Relaxed structures: Fd-3m NdMg2(100) on P63mc AlN(10-10)

3 cells of NdMg2(100) on 7 of AlN(10-10), with [011] along [1-21-3]; the film is strained by +0.4% and −4.3% in the plane and +1.3% along its normal. The learned potential PET-MAD placed the film on the substrate, for up to three pairs of terminations. DFT then relaxed up to 6 Å on each side of the interface, with the rest of the substrate held and the rest of the film rigid, and the same atoms of each slab alone.

The interface (98 Al, 36 Mg, 98 N and 18 Nd atoms), relaxed in r2SCAN+rVV10:
250
Lattice="3.1016 4.9718 0 -15.5079 9.9436 0 0 0 44.8" pbc="T T F"
N -3.103 3.088 7.085
N -0.002 3.088 7.085
N -12.408 8.06 7.085
N -9.306 8.06 7.085
N -6.205 8.06 7.085
N -3.103 8.06 7.085
N -12.408 13.031 7.085
Al -6.206 4.838 7.281
Al -3.104 4.838 7.281
Al -0.003 4.838 7.281
Al -12.409 9.81 7.281
Al -9.308 9.81 7.281
Al -6.206 9.81 7.281
Al -12.409 14.782 7.281
Al -1.552 2.504 7.851
Al 1.55 2.504 7.851
N -7.756 5.576 7.915
N -4.655 5.576 7.915
N -1.553 5.576 7.915
N 1.548 5.576 7.915
Al -10.856 7.476 7.851
Al -7.755 7.476 7.851
Al -4.653 7.476 7.851
Al -1.552 7.476 7.851
N -13.96 10.548 7.915
N -10.858 10.548 7.915
N -7.756 10.548 7.915
Al -10.856 12.448 7.851
N -4.654 3.065 9.725
N -1.552 3.065 9.725
N 1.55 3.065 9.725
N -10.857 8.037 9.725
N -7.755 8.037 9.725
N -4.653 8.036 9.725
N -10.857 13.008 9.725
Al -4.654 4.949 9.761
Al -1.552 4.949 9.761
Al 1.55 4.949 9.761
Al -13.958 9.921 9.761
Al -10.857 9.921 9.761
Al -7.755 9.921 9.761
Al -4.654 9.921 9.761
N -0.002 0.586 10.611
Al -3.103 2.49 10.607
Al -0.001 2.49 10.607
N -6.205 5.558 10.611
N -3.103 5.558 10.611
N -0.002 5.558 10.611
Al -9.306 7.461 10.607
Al -6.204 7.461 10.607
Al -3.103 7.461 10.607
N -12.408 10.53 10.611
N -9.306 10.53 10.611
N -6.205 10.53 10.611
Al -12.407 12.433 10.607
Al -9.306 12.433 10.607
N -3.102 3.066 12.405
N 0 3.066 12.405
Al -6.203 4.963 12.405
Al -3.102 4.963 12.405
Al 0 4.963 12.405
N -12.406 8.038 12.405
N -9.305 8.038 12.405
N -6.203 8.038 12.405
N -3.102 8.038 12.405
Al -12.406 9.935 12.405
Al -9.305 9.935 12.405
Al -6.203 9.935 12.405
N -12.406 13.01 12.405
Al -12.406 14.907 12.405
Al -1.551 2.478 13.301
N -7.754 5.552 13.301
N -4.652 5.552 13.301
N -1.551 5.552 13.301
N 1.551 5.552 13.301
Al -10.855 7.449 13.301
Al -7.754 7.449 13.301
Al -4.652 7.449 13.301
Al -1.551 7.449 13.301
N -13.957 10.524 13.301
N -10.855 10.524 13.301
N -7.754 10.524 13.301
Al -13.957 12.421 13.301
Al -10.855 12.421 13.301
N -4.652 3.066 15.091
N -1.551 3.066 15.091
N 1.551 3.066 15.091
Al -4.652 4.963 15.091
Al -1.551 4.963 15.091
Al 1.551 4.963 15.091
N -10.855 8.038 15.091
N -7.754 8.038 15.091
N -4.652 8.038 15.091
Al -13.957 9.935 15.091
Al -10.855 9.935 15.091
Al -7.754 9.935 15.091
Al -4.652 9.935 15.091
N -10.855 13.01 15.091
N 0 0.58 15.987
Al -3.102 2.478 15.987
Al 0 2.478 15.987
N -6.203 5.552 15.987
N -3.102 5.552 15.987
N 0 5.552 15.987
Al -9.305 7.449 15.987
Al -6.203 7.449 15.987
Al -3.102 7.449 15.987
N -12.406 10.524 15.987
N -9.305 10.524 15.987
N -6.203 10.524 15.987
Al -12.406 12.421 15.987
Al -9.305 12.421 15.987
N -3.102 3.066 17.777
N 0 3.066 17.777
Al -6.203 4.963 17.777
Al -3.102 4.963 17.777
Al 0 4.963 17.777
N -12.406 8.038 17.777
N -9.305 8.038 17.777
N -6.203 8.038 17.777
N -3.102 8.038 17.777
Al -12.406 9.935 17.777
Al -9.305 9.935 17.777
Al -6.203 9.935 17.777
N -12.406 13.01 17.777
Al -12.406 14.907 17.777
Al -1.551 2.478 18.673
N -7.754 5.552 18.673
N -4.652 5.552 18.673
N -1.551 5.552 18.673
N 1.551 5.552 18.673
Al -10.855 7.449 18.673
Al -7.754 7.449 18.673
Al -4.652 7.449 18.673
Al -1.551 7.449 18.673
N -13.957 10.524 18.673
N -10.855 10.524 18.673
N -7.754 10.524 18.673
Al -13.957 12.421 18.673
Al -10.855 12.421 18.673
Al -13.962 9.927 20.432
N -4.66 3.066 20.47
N -1.555 3.07 20.472
N 1.554 3.08 20.457
Al -4.637 4.965 20.46
Al -1.552 4.971 20.481
Al 1.543 4.978 20.461
N -10.856 8.027 20.486
N -7.761 8.037 20.466
N -4.646 8.034 20.474
Al -10.842 9.926 20.459
Al -7.753 9.934 20.48
Al -4.669 9.931 20.458
N -10.843 13.005 20.475
N 0.014 0.593 21.317
N -6.206 5.572 21.289
N -12.418 10.532 21.291
Al -12.408 12.423 21.34
Al -3.115 2.49 21.373
Al 0.007 2.493 21.353
N -3.099 5.541 21.393
N 0.003 5.567 21.36
Al -9.293 7.423 21.376
Al -3.099 7.429 21.38
Al -6.208 7.468 21.365
N -9.309 10.515 21.375
N -6.206 10.505 21.388
Al -9.301 12.404 21.395
Al -6.206 4.963 23.021
Al -12.451 9.961 23.04
N 0.029 3.108 23.146
Al -15.475 9.928 23.077
N -12.397 13.008 23.138
N -3.144 3.078 23.179
Al -3.108 4.974 23.24
Al 0.033 5.009 23.173
N -9.281 8 23.178
N -6.21 8.044 23.173
N -3.097 8.039 23.193
N -12.411 8.057 23.237
Al -9.33 9.897 23.178
Al -6.203 9.932 23.235
Al -1.568 2.537 23.986
N -7.699 5.538 24.023
N -4.713 5.551 24.006
N 1.622 5.629 23.968
N -10.921 10.482 23.968
N -1.513 5.523 24.095
Al -10.805 7.367 24.064
Al -7.733 7.413 24.114
Al -4.67 7.422 24.063
N -13.961 10.524 24.05
N -7.797 10.492 24.067
Al -10.887 12.344 24.088
Al -13.937 12.433 24.064
Al -1.553 7.407 24.16
Nd -12.154 9.512 25.843
Nd -6.19 5.014 25.867
Nd -0.256 0.689 25.973
Mg -1.047 4.782 26.049
Mg -8.419 10.294 26.08
Mg -6.064 8.341 26.703
Mg -3.323 6.799 26.764
Mg 1.652 3.021 27.04
Mg -11.115 12.273 27.044
Nd -8.91 7.031 27.695
Nd -3.603 3.237 27.808
Nd -13.963 10.129 28.595
Mg -0.442 2.996 29.027
Mg 1.165 5.419 29.039
Mg -5.507 6.364 29.021
Mg -3.941 8.847 29.047
Mg -10.552 9.816 28.996
Mg -8.949 12.233 28.996
Nd -2.175 5.965 29.979
Nd -7.21 9.28 30.015
Nd -12.449 12.598 30.133
Mg 0.215 0.991 31.248
Mg -4.954 4.305 31.248
Mg -10.123 7.62 31.248
Mg -2.369 2.648 31.259
Mg -7.538 5.962 31.259
Mg -12.707 9.277 31.259
Nd 0.473 4.306 32.409
Nd -4.696 7.621 32.409
Nd -9.865 10.935 32.409
Mg -2.889 4.719 33.471
Mg -1.333 7.21 33.473
Mg -8.058 8.034 33.471
Mg -6.502 10.524 33.473
Mg -13.227 11.348 33.471
Mg -11.672 13.839 33.473
Nd -1.082 1.824 34.585
Nd -6.251 5.138 34.585
Nd -11.421 8.453 34.585
Mg 1.775 3.469 35.664
Mg -0.835 5.14 35.665
Mg -3.394 6.783 35.664
Mg -6.005 8.455 35.665
Mg -8.563 10.098 35.664
Mg -11.174 11.769 35.665
Nd -3.662 3.468 36.803
Nd -8.831 6.782 36.803
Nd -14.001 10.097 36.803
Mg -0.295 3.055 37.782
Mg 1.249 5.55 37.78
Mg -5.465 6.37 37.782
Mg -3.921 8.864 37.78
Mg -10.634 9.684 37.782
Mg -9.09 12.179 37.78

The strained slab of Fd-3m NdMg2(100) alone (36 Mg and 18 Nd atoms), relaxed in r2SCAN+rVV10:
54
Lattice="3.1016 4.9718 0 -15.5079 9.9436 0 0 0 25.6" pbc="T T F"
Nd -1.033 1.835 6.965
Nd -6.178 5.134 6.963
Nd -11.36 8.457 6.974
Mg 1.859 3.472 7.742
Mg -0.811 5.162 7.739
Mg -3.317 6.793 7.746
Mg -5.987 8.481 7.736
Mg -11.148 11.79 7.744
Mg -8.486 10.106 7.751
Nd -3.616 3.492 8.962
Nd -8.798 6.812 8.97
Nd -13.946 10.114 8.968
Mg -0.256 3.075 9.97
Mg 1.296 5.566 9.97
Mg -5.425 6.39 9.969
Mg -3.873 8.882 9.97
Mg -10.595 9.705 9.976
Mg -9.043 12.196 9.976
Nd -2.063 5.979 11.018
Nd -7.234 9.296 11.021
Nd -12.397 12.607 11.021
Mg 0.265 1.006 12.171
Mg -2.318 2.663 12.183
Mg -4.904 4.32 12.171
Mg -7.488 5.977 12.183
Mg -10.073 7.635 12.171
Mg -12.657 9.292 12.183
Nd 0.524 4.321 13.333
Nd -4.646 7.636 13.333
Nd -9.815 10.95 13.333
Mg -2.838 4.734 14.395
Mg -1.283 7.225 14.397
Mg -8.008 8.049 14.395
Mg -6.452 10.539 14.397
Mg -13.177 11.363 14.395
Mg -11.621 13.854 14.397
Nd -1.032 1.839 15.509
Nd -6.201 5.154 15.509
Nd -11.37 8.468 15.509
Mg 1.825 3.484 16.587
Mg -0.785 5.155 16.588
Mg -3.344 6.798 16.587
Mg -5.955 8.47 16.588
Mg -8.513 10.113 16.587
Mg -11.124 11.784 16.588
Nd -3.612 3.483 17.726
Nd -8.781 6.798 17.726
Nd -13.95 10.112 17.726
Mg -0.245 3.071 18.705
Mg 1.299 5.565 18.704
Mg -5.415 6.385 18.705
Mg -3.87 8.88 18.704
Mg -10.584 9.7 18.705
Mg -9.04 12.194 18.704

The interface (98 Al, 36 Mg, 98 N and 18 Nd atoms), relaxed in r2SCAN+rVV10:
250
Lattice="3.1016 4.9718 0 -15.5079 9.9436 0 0 0 44.8" pbc="T T F"
N -3.103 3.088 6.889
N -0.002 3.088 6.889
N -12.408 8.06 6.889
N -9.306 8.06 6.889
N -6.205 8.06 6.889
N -3.103 8.06 6.889
N -12.408 13.031 6.889
Al -6.206 4.838 7.086
Al -3.104 4.838 7.086
Al -0.003 4.838 7.086
Al -12.409 9.81 7.086
Al -9.308 9.81 7.086
Al -6.206 9.81 7.086
Al -12.409 14.782 7.086
Al -1.552 2.504 7.656
Al 1.55 2.504 7.656
N -7.756 5.576 7.719
N -4.655 5.576 7.719
N -1.553 5.576 7.719
N 1.548 5.576 7.719
Al -10.856 7.476 7.656
Al -7.755 7.476 7.656
Al -4.653 7.476 7.656
Al -1.552 7.476 7.656
N -13.96 10.548 7.719
N -10.858 10.548 7.719
N -7.756 10.548 7.719
Al -10.856 12.448 7.656
N -4.654 3.065 9.529
N -1.552 3.065 9.529
N 1.55 3.065 9.529
N -10.857 8.037 9.529
N -7.755 8.037 9.529
N -4.653 8.036 9.529
N -10.857 13.008 9.529
Al -4.654 4.949 9.565
Al -1.552 4.949 9.565
Al 1.55 4.949 9.565
Al -13.958 9.921 9.565
Al -10.857 9.921 9.565
Al -7.755 9.921 9.565
Al -4.654 9.921 9.565
N -0.002 0.586 10.415
Al -3.103 2.49 10.411
Al -0.001 2.49 10.411
N -6.205 5.558 10.415
N -3.103 5.558 10.415
N -0.002 5.558 10.415
Al -9.306 7.461 10.411
Al -6.204 7.461 10.411
Al -3.103 7.461 10.411
N -12.408 10.53 10.415
N -9.306 10.53 10.415
N -6.205 10.53 10.415
Al -12.407 12.433 10.411
Al -9.306 12.433 10.411
N -3.102 3.066 12.21
N 0 3.066 12.21
Al -6.203 4.963 12.21
Al -3.102 4.963 12.21
Al 0 4.963 12.21
N -12.406 8.038 12.21
N -9.305 8.038 12.21
N -6.203 8.038 12.21
N -3.102 8.038 12.21
Al -12.406 9.935 12.21
Al -9.305 9.935 12.21
Al -6.203 9.935 12.21
N -12.406 13.01 12.21
Al -12.406 14.907 12.21
Al -1.551 2.478 13.105
N -7.754 5.552 13.105
N -4.652 5.552 13.105
N -1.551 5.552 13.105
N 1.551 5.552 13.105
Al -10.855 7.449 13.105
Al -7.754 7.449 13.105
Al -4.652 7.449 13.105
Al -1.551 7.449 13.105
N -13.957 10.524 13.105
N -10.855 10.524 13.105
N -7.754 10.524 13.105
Al -13.957 12.421 13.105
Al -10.855 12.421 13.105
N -4.652 3.066 14.896
N -1.551 3.066 14.896
N 1.551 3.066 14.896
Al -4.652 4.963 14.896
Al -1.551 4.963 14.896
Al 1.551 4.963 14.896
N -10.855 8.038 14.896
N -7.754 8.038 14.896
N -4.652 8.038 14.896
Al -13.957 9.935 14.896
Al -10.855 9.935 14.896
Al -7.754 9.935 14.896
Al -4.652 9.935 14.896
N -10.855 13.01 14.896
N 0 0.58 15.791
Al -3.102 2.478 15.791
Al 0 2.478 15.791
N -6.203 5.552 15.791
N -3.102 5.552 15.791
N 0 5.552 15.791
Al -9.305 7.449 15.791
Al -6.203 7.449 15.791
Al -3.102 7.449 15.791
N -12.406 10.524 15.791
N -9.305 10.524 15.791
N -6.203 10.524 15.791
Al -12.406 12.421 15.791
Al -9.305 12.421 15.791
N -3.102 3.066 17.582
N 0 3.066 17.582
Al -6.203 4.963 17.582
Al -3.102 4.963 17.582
Al 0 4.963 17.582
N -12.406 8.038 17.582
N -9.305 8.038 17.582
N -6.203 8.038 17.582
N -3.102 8.038 17.582
Al -12.406 9.935 17.582
Al -9.305 9.935 17.582
Al -6.203 9.935 17.582
N -12.406 13.01 17.582
Al -12.406 14.907 17.582
Al -1.551 2.478 18.477
N -7.754 5.552 18.477
N -4.652 5.552 18.477
N -1.551 5.552 18.477
N 1.551 5.552 18.477
Al -10.855 7.449 18.477
Al -7.754 7.449 18.477
Al -4.652 7.449 18.477
Al -1.551 7.449 18.477
N -13.957 10.524 18.477
N -10.855 10.524 18.477
N -7.754 10.524 18.477
Al -13.957 12.421 18.477
Al -10.855 12.421 18.477
Al -4.637 4.96 20.246
Al -4.657 9.939 20.246
N -4.649 3.066 20.278
N -1.542 3.052 20.283
N 1.537 3.054 20.284
Al -1.549 4.947 20.252
Al 1.566 4.951 20.279
N -10.855 8.042 20.273
N -7.76 8.043 20.266
N -4.642 8.045 20.278
Al -13.963 9.936 20.295
Al -10.861 9.945 20.276
Al -7.762 9.941 20.253
N -10.865 13.005 20.281
N -0.011 5.543 21.128
N -6.195 5.576 21.087
N -3.096 5.558 21.145
Al -6.21 7.464 21.143
N -6.205 10.533 21.128
N -0.005 0.56 21.216
Al 0.004 2.447 21.22
Al -3.091 2.459 21.164
Al -9.312 7.46 21.176
Al -3.095 7.45 21.183
N -12.405 10.527 21.172
N -9.292 10.527 21.153
Al -12.422 12.421 21.195
Al -9.305 12.432 21.178
Al -6.181 5.01 22.829
Al -3.098 4.931 22.912
Al -0.027 4.942 22.888
N -6.239 8.036 22.945
Al -9.268 9.937 22.937
Al -6.208 9.937 22.889
N -3.084 3.055 22.959
N -9.294 8.033 22.998
N -12.384 8.06 22.968
N -3.086 8.085 23.005
Al -12.38 9.963 22.991
N -12.461 12.992 23
N -0.011 3.048 23.051
Al 3.078 4.945 23.072
N -7.743 5.516 23.777
N 1.465 5.528 23.842
N -4.642 5.56 23.82
N -10.794 10.572 23.816
Al -10.883 12.46 23.835
Al -1.567 2.417 23.944
N -1.574 5.542 23.852
Al -7.757 7.386 23.887
Al -1.497 7.421 23.866
Al -10.861 7.469 23.93
Al -4.702 7.468 23.884
N -13.929 10.454 23.915
N -7.729 10.524 23.872
Al -13.953 12.331 24.013
Mg -3.102 5.75 25.483
Nd -6.257 4.627 25.625
Mg -6.523 10.04 25.553
Nd 0.168 4.882 25.817
Mg -13.442 9.578 25.837
Nd -9.748 10.613 25.936
Mg -0.024 1.646 26.835
Mg -5.212 7.639 26.838
Mg -2.672 3.139 26.89
Mg -10.763 7.844 27.063
Mg -8.045 6.938 27.241
Nd -12.676 12.944 27.802
Mg -4.636 4.912 28.095
Nd -2.181 6.666 28.454
Nd -7.536 9.862 28.658
Mg -0.576 3.549 29.243
Mg 1.056 5.97 29.214
Mg -4.234 9.323 29.244
Mg -11.064 10.104 29.228
Mg -9.551 12.601 29.332
Mg -5.976 6.889 29.575
Nd -14.34 10.568 30.349
Nd -9.29 7.31 30.41
Nd -3.81 3.756 30.77
Mg 1.437 3.911 31.572
Mg -1.146 5.567 31.584
Mg -3.732 7.225 31.572
Mg -6.316 8.882 31.584
Mg -8.901 10.54 31.572
Mg -11.485 12.197 31.584
Nd -1.405 2.249 32.716
Nd -6.574 5.564 32.716
Nd -11.743 8.878 32.716
Mg -3.212 5.15 33.806
Mg -1.663 7.641 33.792
Mg -8.381 8.465 33.806
Mg -6.833 10.955 33.792
Mg -13.55 11.78 33.806
Mg -12.002 14.27 33.792
Nd 0.134 4.725 34.862
Nd -5.035 8.04 34.862
Nd -10.205 11.354 34.862
Mg -0.126 1.415 36.01
Mg -2.697 3.077 35.998
Mg -5.296 4.729 36.01
Mg -7.866 6.391 35.998
Mg -10.465 8.044 36.01
Mg -13.035 9.706 35.998
Nd -2.406 6.412 37.039
Nd -7.576 9.727 37.039
Nd -12.745 13.041 37.039
Mg -0.457 3.763 37.92
Mg -5.626 7.078 37.92
Mg -10.795 10.392 37.92

The strained slab of Fd-3m NdMg2(100) alone (36 Mg and 18 Nd atoms), relaxed in r2SCAN+rVV10:
54
Lattice="3.1016 4.9718 0 -15.5079 9.9436 0 0 0 26.88" pbc="T T F"
Nd -5.896 4.449 6.843
Mg -2.789 5.952 7.362
Mg -7.01 9.728 7.469
Nd 0.312 4.585 8.417
Nd -10.127 11.233 8.459
Mg -4.981 7.719 8.75
Mg -2.696 3.032 9.013
Mg -7.75 6.219 9.18
Mg -10.319 7.864 9.186
Mg -0.005 1.304 9.307
Mg -13.012 9.579 9.291
Mg -5.072 4.639 9.749
Nd -2.288 6.326 10.502
Nd -7.582 9.581 10.562
Nd -12.71 12.906 10.61
Mg -0.598 3.397 11.479
Mg 0.979 5.877 11.502
Mg -10.921 9.99 11.515
Mg -9.364 12.477 11.522
Mg -4.241 9.171 11.576
Mg -5.816 6.705 11.661
Nd -9.151 7.112 12.624
Nd -14.279 10.404 12.553
Nd -3.884 3.738 12.758
Mg 1.483 3.782 13.751
Mg -1.101 5.439 13.763
Mg -3.686 7.097 13.751
Mg -6.27 8.754 13.763
Mg -8.856 10.411 13.751
Mg -11.439 12.068 13.763
Nd -1.359 2.12 14.895
Nd -6.529 5.435 14.895
Nd -11.698 8.75 14.895
Mg -3.166 5.022 15.985
Mg -1.618 7.512 15.971
Mg -8.335 8.337 15.985
Mg -6.787 10.827 15.971
Mg -13.505 11.651 15.985
Mg -11.956 14.141 15.971
Nd 0.18 4.596 17.041
Nd -4.99 7.911 17.041
Nd -10.159 11.226 17.041
Mg -0.081 1.286 18.189
Mg -2.651 2.948 18.177
Mg -5.25 4.601 18.189
Mg -7.82 6.263 18.177
Mg -10.419 7.915 18.189
Mg -12.989 9.577 18.177
Nd -2.361 6.284 19.218
Nd -7.53 9.598 19.218
Nd -12.699 12.913 19.218
Mg -0.411 3.635 20.099
Mg -5.58 6.949 20.099
Mg -10.75 10.264 20.099

The interface (98 Al, 36 Mg, 98 N and 18 Nd atoms), relaxed in r2SCAN+rVV10:
250
Lattice="3.1016 4.9718 0 -15.5079 9.9436 0 0 0 44.8" pbc="T T F"
N -3.103 3.088 7.095
N -0.002 3.088 7.095
N -12.408 8.06 7.095
N -9.306 8.06 7.095
N -6.205 8.06 7.095
N -3.103 8.06 7.095
N -12.408 13.031 7.095
Al -6.206 4.838 7.291
Al -3.104 4.838 7.291
Al -0.003 4.838 7.291
Al -12.409 9.81 7.291
Al -9.308 9.81 7.291
Al -6.206 9.81 7.291
Al -12.409 14.782 7.291
Al -1.552 2.504 7.861
Al 1.55 2.504 7.861
N -7.756 5.576 7.924
N -4.655 5.576 7.924
N -1.553 5.576 7.924
N 1.548 5.576 7.924
Al -10.856 7.476 7.861
Al -7.755 7.476 7.861
Al -4.653 7.476 7.861
Al -1.552 7.476 7.861
N -13.96 10.548 7.924
N -10.858 10.548 7.924
N -7.756 10.548 7.924
Al -10.856 12.448 7.861
N -4.654 3.065 9.734
N -1.552 3.065 9.734
N 1.55 3.065 9.734
N -10.857 8.037 9.734
N -7.755 8.037 9.734
N -4.653 8.036 9.734
N -10.857 13.008 9.734
Al -4.654 4.949 9.77
Al -1.552 4.949 9.77
Al 1.55 4.949 9.77
Al -13.958 9.921 9.77
Al -10.857 9.921 9.77
Al -7.755 9.921 9.77
Al -4.654 9.921 9.77
N -0.002 0.586 10.621
Al -3.103 2.49 10.617
Al -0.001 2.49 10.617
N -6.205 5.558 10.621
N -3.103 5.558 10.621
N -0.002 5.558 10.621
Al -9.306 7.461 10.617
Al -6.204 7.461 10.617
Al -3.103 7.461 10.617
N -12.408 10.53 10.621
N -9.306 10.53 10.621
N -6.205 10.53 10.621
Al -12.407 12.433 10.617
Al -9.306 12.433 10.617
N -3.102 3.066 12.415
N 0 3.066 12.415
Al -6.203 4.963 12.415
Al -3.102 4.963 12.415
Al 0 4.963 12.415
N -12.406 8.038 12.415
N -9.305 8.038 12.415
N -6.203 8.038 12.415
N -3.102 8.038 12.415
Al -12.406 9.935 12.415
Al -9.305 9.935 12.415
Al -6.203 9.935 12.415
N -12.406 13.01 12.415
Al -12.406 14.907 12.415
Al -1.551 2.478 13.31
N -7.754 5.552 13.31
N -4.652 5.552 13.31
N -1.551 5.552 13.31
N 1.551 5.552 13.31
Al -10.855 7.449 13.31
Al -7.754 7.449 13.31
Al -4.652 7.449 13.31
Al -1.551 7.449 13.31
N -13.957 10.524 13.31
N -10.855 10.524 13.31
N -7.754 10.524 13.31
Al -13.957 12.421 13.31
Al -10.855 12.421 13.31
N -4.652 3.066 15.101
N -1.551 3.066 15.101
N 1.551 3.066 15.101
Al -4.652 4.963 15.101
Al -1.551 4.963 15.101
Al 1.551 4.963 15.101
N -10.855 8.038 15.101
N -7.754 8.038 15.101
N -4.652 8.038 15.101
Al -13.957 9.935 15.101
Al -10.855 9.935 15.101
Al -7.754 9.935 15.101
Al -4.652 9.935 15.101
N -10.855 13.01 15.101
N 0 0.58 15.996
Al -3.102 2.478 15.996
Al 0 2.478 15.996
N -6.203 5.552 15.996
N -3.102 5.552 15.996
N 0 5.552 15.996
Al -9.305 7.449 15.996
Al -6.203 7.449 15.996
Al -3.102 7.449 15.996
N -12.406 10.524 15.996
N -9.305 10.524 15.996
N -6.203 10.524 15.996
Al -12.406 12.421 15.996
Al -9.305 12.421 15.996
N -3.102 3.066 17.787
N 0 3.066 17.787
Al -6.203 4.963 17.787
Al -3.102 4.963 17.787
Al 0 4.963 17.787
N -12.406 8.038 17.787
N -9.305 8.038 17.787
N -6.203 8.038 17.787
N -3.102 8.038 17.787
Al -12.406 9.935 17.787
Al -9.305 9.935 17.787
Al -6.203 9.935 17.787
N -12.406 13.01 17.787
Al -12.406 14.907 17.787
Al -1.551 2.478 18.683
N -7.754 5.552 18.683
N -4.652 5.552 18.683
N -1.551 5.552 18.683
N 1.551 5.552 18.683
Al -10.855 7.449 18.683
Al -7.754 7.449 18.683
Al -4.652 7.449 18.683
Al -1.551 7.449 18.683
N -13.957 10.524 18.683
N -10.855 10.524 18.683
N -7.754 10.524 18.683
Al -13.957 12.421 18.683
Al -10.855 12.421 18.683
N -4.64 3.065 20.478
N -1.537 3.065 20.48
N 1.546 3.065 20.481
Al -7.749 4.973 20.5
Al -4.656 4.969 20.479
Al -1.543 4.963 20.473
Al 1.557 4.96 20.474
N -10.866 8.036 20.47
N -7.752 8.031 20.48
N -4.651 8.044 20.48
Al -13.966 9.941 20.472
Al -10.865 9.93 20.462
Al -7.761 9.931 20.479
N -10.869 13.021 20.465
Al -9.307 7.424 21.346
N -12.414 10.538 21.347
N -9.33 10.531 21.349
Al -9.325 12.423 21.35
N -0.004 0.574 21.392
Al -3.084 2.468 21.363
Al 0.005 2.473 21.395
N -6.183 5.564 21.398
N -3.095 5.551 21.364
N 0.012 5.55 21.367
Al -6.198 7.462 21.403
Al -3.102 7.459 21.366
N -6.218 10.507 21.381
Al -12.407 12.424 21.366
Al -3.088 4.927 23.131
N -9.328 8.045 23.119
N -12.448 8.085 23.132
N -3.074 8.068 23.144
Al -9.356 9.93 23.135
Al -12.428 9.986 23.131
N -3.061 3.036 23.175
N 0.021 3.079 23.198
Al -6.173 5.012 23.23
Al 0.033 4.975 23.158
N -6.199 8.053 23.222
Al -6.245 9.957 23.225
N -12.402 12.987 23.173
Al -12.404 14.874 23.186
Al -10.895 7.42 23.945
N -1.53 5.511 24.048
N -7.766 5.607 24.009
Al -1.526 7.388 23.989
N -7.85 10.538 24.037
Al -1.526 2.453 24.149
Al -7.789 7.464 24.062
Al -4.607 7.495 24.137
N -13.962 10.497 24.113
N -10.889 10.51 24.106
Al -13.917 12.393 24.112
Al -10.872 12.407 24.106
N -4.567 5.544 24.172
N 1.572 5.52 24.15
Mg -2.825 5.609 25.68
Mg 0.161 0.843 25.82
Mg -12.438 9.394 25.793
Mg -7.94 5.282 26.024
Mg -5.337 4.019 26.174
Nd 0.287 4.451 26.235
Nd -9.318 10.597 26.203
Mg -9.915 7.538 26.512
Nd -4.997 7.208 27.358
Mg -11.714 13.338 27.511
Mg -1.439 6.869 28.122
Mg -13.388 11.007 28.149
Mg -2.996 4.341 28.261
Mg -8.027 7.806 28.399
Mg -6.529 10.328 28.411
Nd -1.087 1.496 29.039
Nd -11.527 8.363 29.195
Nd -6.287 4.848 29.329
Mg 1.734 3.248 30.182
Mg -11.221 11.613 30.245
Mg -0.823 4.853 30.273
Mg -3.444 6.527 30.386
Mg -8.676 9.951 30.356
Mg -6.031 8.239 30.454
Nd -3.71 3.251 31.507
Nd -8.879 6.565 31.507
Nd -14.048 9.88 31.507
Mg -0.346 2.841 32.543
Mg 1.2 5.326 32.549
Mg -5.515 6.155 32.543
Mg -3.969 8.64 32.549
Mg -10.684 9.47 32.543
Mg -9.138 11.955 32.549
Nd -2.157 5.745 33.554
Nd -7.326 9.059 33.554
Nd -12.496 12.374 33.554
Mg 0.164 0.777 34.759
Mg -2.41 2.426 34.763
Mg -5.005 4.091 34.759
Mg -7.58 5.74 34.763
Mg -10.174 7.406 34.759
Mg -12.749 9.055 34.763
Nd 0.43 4.084 35.937
Nd -4.74 7.399 35.937
Nd -9.909 10.713 35.937
Mg -2.921 4.506 36.995
Mg -1.4 6.98 36.994
Mg -8.09 7.82 36.995
Mg -6.569 10.294 36.994
Mg -13.259 11.135 36.995
Mg -11.738 13.609 36.994
Nd -1.125 1.602 37.788
Nd -6.295 4.917 37.788
Nd -11.464 8.231 37.788

The strained slab of Fd-3m NdMg2(100) alone (36 Mg and 18 Nd atoms), relaxed in r2SCAN+rVV10:
54
Lattice="3.1016 4.9718 0 -15.5079 9.9436 0 0 0 25.6" pbc="T T F"
Mg 0.133 0.801 6.933
Mg -2.432 2.425 6.933
Mg -5.038 4.114 6.933
Mg -7.602 5.739 6.933
Mg -10.205 7.432 6.933
Mg -12.77 9.056 6.934
Nd 0.402 4.1 8.113
Nd -4.768 7.413 8.115
Nd -9.936 10.729 8.114
Mg -2.954 4.516 9.077
Mg -1.412 6.995 9.076
Mg -8.123 7.831 9.078
Mg -6.581 10.31 9.076
Mg -13.293 11.146 9.078
Mg -11.75 13.624 9.076
Nd -1.149 1.614 10.009
Nd -6.317 4.928 10.008
Nd -11.486 8.244 10.009
Mg 1.687 3.276 11.246
Mg -0.881 4.924 11.246
Mg -3.482 6.59 11.246
Mg -6.05 8.239 11.246
Mg -8.651 9.905 11.246
Mg -11.219 11.554 11.246
Nd -3.732 3.268 12.416
Nd -8.901 6.583 12.416
Nd -14.07 9.898 12.416
Mg -0.368 2.858 13.451
Mg 1.178 5.343 13.458
Mg -5.537 6.173 13.451
Mg -3.991 8.658 13.458
Mg -10.706 9.487 13.451
Mg -9.161 11.972 13.458
Nd -2.179 5.763 14.463
Nd -7.348 9.077 14.463
Nd -12.518 12.392 14.463
Mg 0.142 0.794 15.667
Mg -2.432 2.444 15.671
Mg -5.027 4.109 15.667
Mg -7.602 5.758 15.671
Mg -10.196 7.423 15.667
Mg -12.771 9.073 15.671
Nd 0.408 4.102 16.846
Nd -4.762 7.416 16.846
Nd -9.931 10.731 16.846
Mg -2.943 4.523 17.904
Mg -1.422 6.997 17.903
Mg -8.112 7.838 17.904
Mg -6.591 10.312 17.903
Mg -13.281 11.152 17.904
Mg -11.76 13.626 17.903
Nd -1.147 1.62 18.696
Nd -6.317 4.934 18.696
Nd -11.486 8.249 18.696
